Relaxed surfaces of Sc4Pt7As6 (Im-3m)

Miller indices refer to the conventional cell with roughly a = 8.4 Å. A slab's termination, or an adsorbate's site, needn't be the most stable one. Unless it was free, the lattice is the bulk crystal's, which may come from another functional.

A (111) slab (30 As, 35 Pt and 20 Sc atoms), relaxed in r2SCAN with the first 31 atoms held:
85
Lattice="11.8068 0 0 5.9034 10.225 0 0 0 26.0328" pbc="T T F"
Pt 0 0 11.353
As 5.903 1.297 12.27
As 4.075 4.464 12.27
As 7.731 4.464 12.27
Sc 2.952 1.704 12.558
Sc 8.855 1.704 12.558
Pt 10.331 4.26 12.558
Pt 13.283 4.26 12.558
Sc 5.903 6.817 12.558
Pt 8.855 6.817 12.558
Sc 11.807 6.817 12.558
Pt 14.758 6.817 12.558
Pt 10.331 9.373 12.558
Pt 13.283 9.373 12.558
As 11.807 2.111 12.845
As 7.731 9.17 12.845
As 15.882 9.17 12.845
Pt 5.903 3.408 13.763
As 11.807 4.706 14.68
As 9.979 7.872 14.68
As 13.635 7.872 14.68
Sc 0 0 14.968
Pt 2.952 0 14.968
Sc 5.903 0 14.968
Pt 8.855 0 14.968
Pt 1.476 2.556 14.968
Pt 10.331 2.556 14.968
Sc 2.952 5.112 14.968
Sc 8.855 5.112 14.968
Pt 4.428 7.669 14.968
Pt 7.379 7.669 14.968
As 11.807 4.341 6.717
As 9.663 8.055 6.717
As 13.951 8.055 6.717
Pt 11.807 6.817 7.401
As 3.88 2.24 7.894
As 7.927 2.24 7.894
As 5.903 5.745 7.894
Pt 10.437 2.689 7.997
Pt 13.177 2.689 7.997
Sc 9.396 5.425 8.03
Sc 14.217 5.425 8.03
Pt 7.547 7.694 7.997
Pt 16.067 7.694 7.997
Sc 11.807 9.6 8.03
Pt 8.917 10.067 7.997
Pt 14.697 10.067 7.997
Sc 0 0 8.126
Sc 5.903 3.408 9.365
As 1.917 1.107 9.945
As 9.89 1.107 9.945
As 5.903 8.012 9.945
Sc 11.807 3.69 10.115
Sc 9.099 8.38 10.115
Sc 14.514 8.38 10.115
Pt 4.501 0.942 10.196
Pt 7.306 0.942 10.196
Pt 3.066 3.427 10.196
Pt 8.741 3.427 10.196
Pt 4.468 5.856 10.196
Pt 7.338 5.856 10.196
As 10.257 5.922 10.454
As 13.357 5.922 10.454
As 11.807 8.606 10.454
As 4.074 2.352 15.204
As 7.733 2.352 15.204
As 5.903 5.52 15.204
Pt 11.807 6.817 16.419
Pt 4.546 0.788 17.218
Pt 7.26 0.788 17.218
Pt 2.956 3.543 17.218
Pt 8.851 3.543 17.218
Sc 11.807 3.766 17.246
Pt 4.312 5.894 17.218
Pt 7.494 5.894 17.218
Sc 9.165 8.342 17.246
Sc 14.449 8.342 17.246
As 2.059 1.189 17.255
As 9.748 1.189 17.255
Sc 5.903 3.408 17.283
As 5.903 7.847 17.255
Pt 0 0 17.621
As 9.877 5.702 18.067
As 13.737 5.702 18.067
As 11.807 9.045 18.067
